Relaxed structures from a DFT study of TaCl5 adsorbed on amorphous HfO2 with 6.7 OH per nm²

They can include metastable forms and reference structures, such as a clean host or a free molecule. Learned potentials proposed many of the starting structures, and made any amorphous part.

A slab (Cl5H14Hf28O63Ta), relaxed in r2SCAN+rVV10 with the first 49 atoms held:
111
Lattice="11.0452 0 0 -0.3012 10.8186 0 0 0 34" pbc="T T F"
H 3.936 6.808 5
O 4.146 7.473 5.655
H 0.503 1.544 6.021
H 2.618 3.776 6.006
O 1.034 0.885 6.479
O 1.971 3.436 6.627
H 6.892 8.544 6.691
O 1.544 9.102 6.869
O 9.528 8.735 7.066
Hf 3.057 7.979 7.209
H 4.377 10.627 7.22
O 2.018 6.307 7.3
O 4.565 9.685 7.311
O 6.901 8.257 7.61
Hf -0.088 9.996 7.559
O 10.165 4.413 7.75
Hf 2.333 1.742 7.914
O 4.261 1.958 7.916
Hf 1.026 4.792 7.981
H 6.879 6.044 7.958
O 9.872 0.572 8.287
O 6.962 5.309 8.578
O 7.571 2.533 8.751
Hf 8.725 8.243 8.782
O 1.72 0.124 8.932
Hf 5.617 9.168 9.042
O 1.548 3.061 9.13
Hf 8.717 4.309 9.109
O 3.958 7.954 9.117
Hf 5.618 2.347 9.356
O 9.403 6.454 9.389
O 10.53 9.066 9.431
O 5.564 0.263 9.567
Hf 8.797 1.012 9.78
O 7.66 9.826 9.836
O 0.983 5.385 9.872
O 5.046 4.194 9.951
O 6.887 7.56 9.973
O 9.74 2.813 10.215
Hf 6.206 5.764 10.69
O 1.466 8.172 10.661
Hf 0.733 10.249 10.7
Hf -0.152 6.857 10.828
Hf 0.517 3.438 10.92
O 7.726 4.499 10.956
O 4.279 2.079 11.061
O 6.846 1.814 11.203
Hf 3.387 7.977 11.179
O 5.192 9.052 11.168
O 9.96 0.184 11.264
O 0.997 1.494 11.358
O 4.184 6.141 11.358
O 10.285 5.048 11.603
O 2.785 10.19 11.57
Hf 5.143 0.307 11.654
Hf 7.386 8.706 11.746
Hf 4.037 3.945 11.81
O 9.408 8.114 11.823
O 2.06 4.083 12.146
O 6.801 6.874 12.436
O 6.702 10.466 12.497
Hf 7.435 3.158 12.592
O 5.794 4.372 12.614
O 0.437 9.914 12.735
O 0.41 6.856 12.929
Hf 10.756 1.066 12.997
O -0.053 3.153 13.188
O 8.829 1.772 13.321
O 3.008 8.102 13.256
O 4.46 0.099 13.56
O 3.837 2.754 13.617
Hf 10.287 5.149 13.59
O 8.301 4.743 13.817
Hf 10.16 8.623 13.769
Hf 2.253 10.097 13.769
O 7.872 8.717 13.904
O 6.465 1.917 13.987
H 5.614 5.172 13.984
O 1.525 1.217 14.083
Hf 1.896 3.315 14.069
Hf 7.823 0.2 14.169
O 3.25 5.182 14.278
Hf 7.513 6.64 14.298
Hf 1.934 6.821 14.402
O 9.552 10.522 14.375
O 9.526 6.841 14.63
O 0.806 4.986 14.834
O 5.777 5.642 14.866
O 0.977 8.634 14.863
Hf 4.731 1.575 14.964
O 6.435 0.182 15.743
O 3.096 10.807 15.697
O 2.912 3.085 15.966
Hf 4.169 4.977 16.068
O 5.378 3.202 16.24
O 2.935 6.731 16.227
O 7.197 7.296 16.347
H 5.91 10.238 16.288
H 6.324 3.334 16.357
H 2.813 0.019 16.461
H 2.515 2.893 16.823
H 6.445 6.807 16.863
H 2.949 7.271 17.037
H 7.878 7.563 16.973
O 5.361 6.026 17.427
Cl 3.181 4.592 18.51
Cl 3.682 7.989 18.969
Ta 5.138 6.086 19.299
Cl 6.437 4.167 19.572
Cl 6.917 7.494 19.721
Cl 4.201 5.828 21.409

A slab (Cl5H14Hf28O63Ta), relaxed in r2SCAN+rVV10 with the first 49 atoms held:
111
Lattice="11.0452 0 0 -0.3012 10.8186 0 0 0 34" pbc="T T F"
H 3.936 6.808 5
O 4.146 7.473 5.655
H 0.503 1.544 6.021
H 2.618 3.776 6.006
O 1.034 0.885 6.479
O 1.971 3.436 6.627
H 6.892 8.544 6.691
O 1.544 9.102 6.869
O 9.528 8.735 7.066
Hf 3.057 7.979 7.209
H 4.377 10.627 7.22
O 2.018 6.307 7.3
O 4.565 9.685 7.311
O 6.901 8.257 7.61
Hf -0.088 9.996 7.559
O 10.165 4.413 7.75
Hf 2.333 1.742 7.914
O 4.261 1.958 7.916
Hf 1.026 4.792 7.981
H 6.879 6.044 7.958
O 9.872 0.572 8.287
O 6.962 5.309 8.578
O 7.571 2.533 8.751
Hf 8.725 8.243 8.782
O 1.72 0.124 8.932
Hf 5.617 9.168 9.042
O 1.548 3.061 9.13
Hf 8.717 4.309 9.109
O 3.958 7.954 9.117
Hf 5.618 2.347 9.356
O 9.403 6.454 9.389
O 10.53 9.066 9.431
O 5.564 0.263 9.567
Hf 8.797 1.012 9.78
O 7.66 9.826 9.836
O 0.983 5.385 9.872
O 5.046 4.194 9.951
O 6.887 7.56 9.973
O 9.74 2.813 10.215
Hf 6.206 5.764 10.69
O 1.466 8.172 10.661
Hf 0.733 10.249 10.7
Hf -0.152 6.857 10.828
Hf 0.517 3.438 10.92
O 7.726 4.499 10.956
O 4.279 2.079 11.061
O 6.846 1.814 11.203
Hf 3.387 7.977 11.179
O 5.192 9.052 11.168
O 9.984 0.174 11.238
O 1.009 1.498 11.35
O 4.191 6.137 11.357
O 10.279 5.052 11.602
O 2.809 10.189 11.572
Hf 5.168 0.298 11.671
Hf 7.401 8.731 11.737
Hf 4.021 3.948 11.793
O 9.426 8.122 11.802
O 2.052 4.061 12.142
O 6.829 6.886 12.419
O 6.702 10.452 12.545
Hf 7.437 3.133 12.605
O 5.781 4.338 12.622
O 0.455 9.921 12.726
O 0.404 6.856 12.921
Hf 10.766 1.08 12.978
O 8.831 1.769 13.232
O -0.064 3.167 13.18
O 2.998 8.113 13.259
O 4.465 0.134 13.585
Hf 10.252 5.138 13.588
O 3.815 2.797 13.662
O 8.273 4.733 13.818
H 5.684 5.156 13.803
Hf 10.168 8.624 13.755
Hf 2.256 10.094 13.753
O 7.943 8.725 13.87
O 1.525 1.269 14.079
O 6.459 1.79 14.108
Hf 1.862 3.346 14.072
Hf 7.909 0.194 14.234
O 3.212 5.257 14.153
Hf 7.523 6.704 14.282
O 9.612 10.533 14.328
Hf 1.881 6.84 14.389
O 9.536 6.835 14.62
O 5.767 5.71 14.683
O 0.781 4.993 14.837
O 0.975 8.647 14.863
Hf 4.653 1.613 14.991
O 3.016 10.796 15.642
H 6.44 3.4 15.943
Hf 4.267 5.044 15.853
O 2.94 3.236 16.032
O 5.476 3.384 15.985
O 6.756 10.286 15.998
O 6.882 7.543 16.151
H 6.792 8.52 16.193
O 2.862 6.637 16.252
Cl 8.53 1.893 16.422
H 2.484 10.792 16.443
H 6.19 7.085 16.728
H 2.487 3.018 16.854
H 2.939 7.202 17.025
O 5.162 6.026 17.407
Ta 7.495 0.018 17.737
Cl 5.24 1.093 17.665
Cl 9.252 9.775 17.768
H 5.702 5.575 18.062
Cl 6.2 9.109 18.907
Cl 7.902 1.403 19.58

A slab (Cl5H14Hf28O63Ta), relaxed in r2SCAN+rVV10 with the first 49 atoms held:
111
Lattice="11.0452 0 0 -0.3012 10.8186 0 0 0 34" pbc="T T F"
H 3.936 6.808 5
O 4.146 7.473 5.655
H 0.503 1.544 6.021
H 2.618 3.776 6.006
O 1.034 0.885 6.479
O 1.971 3.436 6.627
H 6.892 8.544 6.691
O 1.544 9.102 6.869
O 9.528 8.735 7.066
Hf 3.057 7.979 7.209
H 4.377 10.627 7.22
O 2.018 6.307 7.3
O 4.565 9.685 7.311
O 6.901 8.257 7.61
Hf -0.088 9.996 7.559
O 10.165 4.413 7.75
Hf 2.333 1.742 7.914
O 4.261 1.958 7.916
Hf 1.026 4.792 7.981
H 6.879 6.044 7.958
O 9.872 0.572 8.287
O 6.962 5.309 8.578
O 7.571 2.533 8.751
Hf 8.725 8.243 8.782
O 1.72 0.124 8.932
Hf 5.617 9.168 9.042
O 1.548 3.061 9.13
Hf 8.717 4.309 9.109
O 3.958 7.954 9.117
Hf 5.618 2.347 9.356
O 9.403 6.454 9.389
O 10.53 9.066 9.431
O 5.564 0.263 9.567
Hf 8.797 1.012 9.78
O 7.66 9.826 9.836
O 0.983 5.385 9.872
O 5.046 4.194 9.951
O 6.887 7.56 9.973
O 9.74 2.813 10.215
Hf 6.206 5.764 10.69
O 1.466 8.172 10.661
Hf 0.733 10.249 10.7
Hf -0.152 6.857 10.828
Hf 0.517 3.438 10.92
O 7.726 4.499 10.956
O 4.279 2.079 11.061
O 6.846 1.814 11.203
Hf 3.387 7.977 11.179
O 5.192 9.052 11.168
O 9.966 0.17 11.239
O 0.99 1.473 11.325
O 4.167 6.113 11.32
Hf 5.172 0.301 11.644
O 10.285 5.035 11.573
O 2.801 10.178 11.562
Hf 4.017 4.01 11.746
O 9.404 8.107 11.846
Hf 7.389 8.664 11.775
O 2.088 3.846 12.163
O 6.767 6.844 12.46
O 6.705 10.439 12.516
Hf 7.454 3.123 12.608
O 5.751 4.26 12.614
O 0.448 9.893 12.731
O 0.435 6.839 12.888
Hf 10.764 1.063 12.953
O -0.084 3.138 13.189
O 3.041 8.105 13.244
O 8.832 1.739 13.276
O 4.433 0.169 13.541
Hf 10.248 5.128 13.553
Hf 2.253 10.085 13.748
O 8.277 4.699 13.807
H 5.705 5.04 13.84
Hf 10.169 8.615 13.837
O 7.856 8.694 13.944
O 6.509 1.855 14.04
O 3.212 5.192 13.965
O 1.549 1.216 14.062
Hf 7.888 0.14 14.179
Hf 1.835 3.289 14.15
O 3.883 2.877 14.338
Hf 1.923 6.8 14.347
O 9.588 10.538 14.283
Hf 7.517 6.615 14.392
O 9.527 6.794 14.531
O 0.773 5.016 14.773
O 5.793 5.465 14.775
O 1.026 8.611 14.846
Hf 4.921 1.327 15.118
Hf 4.147 4.647 15.689
O 3.111 10.69 15.705
O 6.58 0.069 15.82
O 2.972 6.408 16.149
O 2.352 3.596 16.239
O 7.379 6.871 16.439
H 6.294 10.21 16.525
H 2.547 10.672 16.484
O 5.11 2.896 16.57
H 1.669 4.131 16.661
Cl 9.471 9.088 16.731
H 5.927 6.2 16.989
H 3.089 6.904 16.963
H 5.792 2.968 17.243
O 5.178 5.651 17.357
Cl 10.111 5.92 17.587
Ta 8.325 7.391 17.994
H 5.535 5.376 18.222
Cl 6.45 8.905 18.338
Cl 7.317 5.732 19.394
Cl 9.331 8.331 19.898
